Relaxed surfaces of V (Im-3m)

Miller indices refer to the conventional cell with roughly a = 3.0 Å. A slab's termination, or an adsorbate's site, needn't be the most stable one. Unless it was free, the lattice is the bulk crystal's, which may come from another functional.

A (110) slab (V4), relaxed in r2SCAN:
4
Lattice="2.5827 0 0 -0.8609 2.435 0 0 0 20.8864" pbc="T T F"
V 0 0 7.422
V 0.861 1.218 9.388
V 0 0 11.499
V 0.861 1.218 13.464

A (110) slab with H added as an adsorbate (HV16), relaxed in r2SCAN with the first 8 atoms held:
17
Lattice="5.1655 0 0 -1.7218 4.8701 0 0 0 20.8864" pbc="T T F"
V 0 0 6.172
V 2.583 0 6.172
V -0.861 2.435 6.172
V 1.722 2.435 6.172
V 0.861 1.218 8.138
V 3.444 1.218 8.138
V 0 3.653 8.138
V 2.583 3.653 8.138
V -0.86 2.435 10.22
V 2.583 0 10.274
V 1.724 2.432 10.266
V -1.718 4.869 10.266
V 0.848 1.227 12.238
V 2.639 3.613 12.212
V 3.412 1.204 12.278
V 0.002 3.687 12.278
H 2.138 0.315 13.343

A (110) slab with H added as an adsorbate (HV16), relaxed in r2SCAN with the first 8 atoms held:
17
Lattice="5.1655 0 0 -1.7218 4.8701 0 0 0 20.8864" pbc="T T F"
V 0 0 6.172
V 2.583 0 6.172
V -0.861 2.435 6.172
V 1.722 2.435 6.172
V 0.861 1.218 8.138
V 3.444 1.218 8.138
V 0 3.653 8.138
V 2.583 3.653 8.138
V 1.729 2.438 10.236
V 4.298 2.432 10.236
V 2.584 0.004 10.274
V 3.443 4.866 10.274
V 0.842 1.202 12.239
V 0.019 3.668 12.239
V 3.4 1.236 12.264
V 2.626 3.634 12.264
H 1.291 0 13.517

A (110) slab with OH added as an adsorbate (HOV16), relaxed in r2SCAN with the first 8 atoms held:
18
Lattice="5.1655 0 0 -1.7218 4.8701 0 0 0 20.8864" pbc="T T F"
V 0 0 6.172
V 2.583 0 6.172
V -0.861 2.435 6.172
V 1.722 2.435 6.172
V 0.861 1.218 8.138
V 3.444 1.218 8.138
V 0 3.653 8.138
V 2.583 3.653 8.138
V 2.572 0.007 10.249
V 4.302 2.437 10.225
V 5.154 0.001 10.261
V 1.717 2.446 10.261
V 2.592 3.645 12.157
V 0.795 1.264 12.281
V 3.459 1.275 12.307
V -0.049 3.618 12.307
O 2.226 0.252 13.542
H 2.221 0.258 14.503

A (110) slab with OH added as an adsorbate (HOV16), relaxed in r2SCAN with the first 8 atoms held:
18
Lattice="5.1655 0 0 -1.7218 4.8701 0 0 0 20.8864" pbc="T T F"
V 0 0 6.172
V 2.583 0 6.172
V -0.861 2.435 6.172
V 1.722 2.435 6.172
V 0.861 1.218 8.138
V 3.444 1.218 8.138
V 0 3.653 8.138
V 2.583 3.653 8.138
V 4.304 2.417 10.24
V 1.722 2.453 10.24
V 2.587 0.003 10.266
V 3.439 4.867 10.266
V 3.534 1.235 12.194
V 2.493 3.635 12.194
V 0.827 1.284 12.346
V 0.034 3.586 12.346
O 1.291 0 13.743
H 1.291 0 14.702

A (110) slab with H added as an adsorbate (HV24), relaxed in RPBE with the first 12 atoms held:
25
Lattice="3.4877 4.9324 0 -6.1035 2.4662 0 0 0 20.9674" pbc="T T F"
V 0 0 6.166
V -3.488 2.466 6.166
V -0.872 2.466 6.166
V 1.744 2.466 6.166
V -1.744 4.932 6.166
V 0.872 4.932 6.166
V -1.744 1.233 8.161
V 0.872 1.233 8.161
V -2.616 3.699 8.161
V 0 3.699 8.161
V 2.616 3.699 8.161
V -0.872 6.166 8.161
V -6.098 2.464 10.31
V -3.496 2.471 10.316
V -0.872 2.463 10.307
V -4.358 4.928 10.276
V -1.744 4.932 10.321
V 0.881 4.927 10.304
V -1.724 1.232 12.308
V -2.642 3.733 12.31
V 0.016 3.668 12.288
V 2.625 3.716 12.346
V -0.847 6.132 12.294
V 0.856 1.226 12.355
H -0.45 0.317 13.42

A (110) slab with H added as an adsorbate (HV24), relaxed in RPBE with the first 12 atoms held:
25
Lattice="3.4877 4.9324 0 -6.1035 2.4662 0 0 0 20.9674" pbc="T T F"
V 0 0 6.166
V -3.488 2.466 6.166
V -0.872 2.466 6.166
V 1.744 2.466 6.166
V -1.744 4.932 6.166
V 0.872 4.932 6.166
V -1.744 1.233 8.161
V 0.872 1.233 8.161
V -2.616 3.699 8.161
V 0 3.699 8.161
V 2.616 3.699 8.161
V -0.872 6.166 8.161
V 0 0 10.299
V -3.499 2.467 10.318
V -0.873 2.46 10.323
V 1.744 2.466 10.256
V -1.743 4.939 10.323
V 0.883 4.932 10.318
V -1.718 1.215 12.323
V 0.875 1.241 12.335
V -2.648 3.722 12.292
V 0.032 3.676 12.292
V -3.491 6.158 12.335
V -0.897 6.184 12.323
H 0 0 13.438

A (110) slab with OH added as an adsorbate (HOV24), relaxed in RPBE with the first 12 atoms held:
26
Lattice="3.4877 4.9324 0 -6.1035 2.4662 0 0 0 20.9674" pbc="T T F"
V 0 0 6.166
V -3.488 2.466 6.166
V -0.872 2.466 6.166
V 1.744 2.466 6.166
V -1.744 4.932 6.166
V 0.872 4.932 6.166
V -1.744 1.233 8.161
V 0.872 1.233 8.161
V -2.616 3.699 8.161
V 0 3.699 8.161
V 2.616 3.699 8.161
V -0.872 6.166 8.161
V 1.744 2.466 10.244
V 0 0 10.298
V -3.494 2.467 10.316
V -0.871 2.463 10.317
V -1.744 4.936 10.317
V 0.878 4.931 10.316
V -1.774 1.222 12.341
V 0.91 1.297 12.347
V -2.63 3.692 12.29
V 0.014 3.707 12.29
V -3.526 6.102 12.347
V -0.842 6.176 12.341
O 0 0 13.626
H 0 0 14.598

A (110) slab with OH added as an adsorbate (HOV24), relaxed in RPBE with the first 12 atoms held:
26
Lattice="3.4877 4.9324 0 -6.1035 2.4662 0 0 0 20.9674" pbc="T T F"
V 0 0 6.166
V -3.488 2.466 6.166
V -0.872 2.466 6.166
V 1.744 2.466 6.166
V -1.744 4.932 6.166
V 0.872 4.932 6.166
V -1.744 1.233 8.161
V 0.872 1.233 8.161
V -2.616 3.699 8.161
V 0 3.699 8.161
V 2.616 3.699 8.161
V -0.872 6.166 8.161
V -6.101 2.465 10.31
V -3.486 2.471 10.307
V -0.881 2.471 10.313
V 1.738 2.472 10.311
V -1.744 4.928 10.256
V 0.866 4.942 10.312
V -1.7 1.231 12.306
V -0.032 3.713 12.317
V 2.614 3.708 12.256
V 0.828 1.252 12.353
V -2.595 3.751 12.366
V -0.906 6.123 12.354
O -3.8 2.684 13.641
H -3.826 2.693 14.611

A (100) slab with H added as an adsorbate (HV24), relaxed in RPBE with the first 12 atoms held:
25
Lattice="6.0409 0 0 0 6.0409 0 0 0 22.1112" pbc="T T F"
V 0 0 6.202
V 3.02 0 6.202
V 0 3.02 6.202
V 3.02 3.02 6.202
V 1.51 1.51 7.528
V 4.531 1.51 7.528
V 1.51 4.531 7.528
V 4.531 4.531 7.528
V 0 0 9.025
V 3.02 0 9.025
V 0 3.02 9.025
V 3.02 3.02 9.025
V 1.504 1.505 10.591
V 4.535 1.506 10.594
V 1.504 4.536 10.591
V 4.535 4.535 10.594
V 0.001 0 12.116
V 3.023 0 12.097
V 0.005 3.02 12.099
V 3.018 3.02 12.063
V 1.536 1.527 13.414
V 4.522 1.527 13.412
V 1.536 4.514 13.414
V 4.522 4.514 13.412
H 6.008 0 13.971

A (100) slab with OH added as an adsorbate (HOV24), relaxed in RPBE with the first 12 atoms held:
26
Lattice="6.0409 0 0 0 6.0409 0 0 0 22.1112" pbc="T T F"
V 0 0 6.202
V 3.02 0 6.202
V 0 3.02 6.202
V 3.02 3.02 6.202
V 1.51 1.51 7.528
V 4.531 1.51 7.528
V 1.51 4.531 7.528
V 4.531 4.531 7.528
V 0 0 9.025
V 3.02 0 9.025
V 0 3.02 9.025
V 3.02 3.02 9.025
V 1.511 1.52 10.605
V 4.532 1.518 10.573
V 1.511 4.521 10.605
V 4.532 4.523 10.573
V 0.014 0 12.058
V 3.009 0 12.05
V 0.013 3.02 12.122
V 3.018 3.02 12.107
V 4.531 1.532 13.335
V 4.531 4.509 13.335
V 1.524 1.373 13.586
V 1.524 4.668 13.586
O 1.58 0 15.093
H 0.795 0 15.669

A (100) slab with OH added as an adsorbate (HOV24), relaxed in RPBE with the first 12 atoms held:
26
Lattice="6.0409 0 0 0 6.0409 0 0 0 22.1112" pbc="T T F"
V 0 0 6.202
V 3.02 0 6.202
V 0 3.02 6.202
V 3.02 3.02 6.202
V 1.51 1.51 7.528
V 4.531 1.51 7.528
V 1.51 4.531 7.528
V 4.531 4.531 7.528
V 0 0 9.025
V 3.02 0 9.025
V 0 3.02 9.025
V 3.02 3.02 9.025
V 1.504 1.507 10.6
V 4.527 1.509 10.592
V 1.507 4.529 10.594
V 4.532 4.532 10.567
V 0.002 0.005 12.103
V 3.006 3.012 12.083
V 6.035 3.012 12.089
V 3.008 6.036 12.085
V 4.51 4.518 13.326
V 4.499 1.506 13.39
V 1.501 4.512 13.401
V 1.484 1.492 13.682
O 1.46 1.478 15.507
H 0.898 1.08 16.187

A (110) slab with S added as an adsorbate (SV24), relaxed in RPBE with the first 12 atoms held:
25
Lattice="3.4877 4.9324 0 -6.1035 2.4662 0 0 0 20.9674" pbc="T T F"
V 0 0 6.166
V -3.488 2.466 6.166
V -0.872 2.466 6.166
V 1.744 2.466 6.166
V -1.744 4.932 6.166
V 0.872 4.932 6.166
V -1.744 1.233 8.161
V 0.872 1.233 8.161
V -2.616 3.699 8.161
V 0 3.699 8.161
V 2.616 3.699 8.161
V -0.872 6.166 8.161
V -0.872 2.466 10.249
V -3.488 2.461 10.32
V 1.744 2.471 10.32
V -1.746 4.939 10.317
V 0.872 4.932 10.306
V -2.614 7.392 10.317
V -1.698 1.296 12.333
V -0.045 3.636 12.333
V -5.23 3.666 12.259
V -2.617 3.732 12.259
V 2.602 3.753 12.411
V -0.858 6.112 12.411
S 0.872 4.932 13.999

A (100) slab with S added as an adsorbate (SV24), relaxed in RPBE with the first 12 atoms held:
25
Lattice="6.0409 0 0 0 6.0409 0 0 0 22.1112" pbc="T T F"
V 0 0 6.202
V 3.02 0 6.202
V 0 3.02 6.202
V 3.02 3.02 6.202
V 1.51 1.51 7.528
V 4.531 1.51 7.528
V 1.51 4.531 7.528
V 4.531 4.531 7.528
V 0 0 9.025
V 3.02 0 9.025
V 0 3.02 9.025
V 3.02 3.02 9.025
V 1.514 1.505 10.6
V 4.545 1.505 10.6
V 1.514 4.536 10.6
V 4.545 4.536 10.6
V 0.016 0 12.046
V 3.037 0 12.103
V 0.017 3.02 12.103
V 3.038 3.02 12.056
V 1.566 1.535 13.462
V 4.535 1.537 13.462
V 1.566 4.506 13.462
V 4.535 4.504 13.462
S 0.027 0 14.572
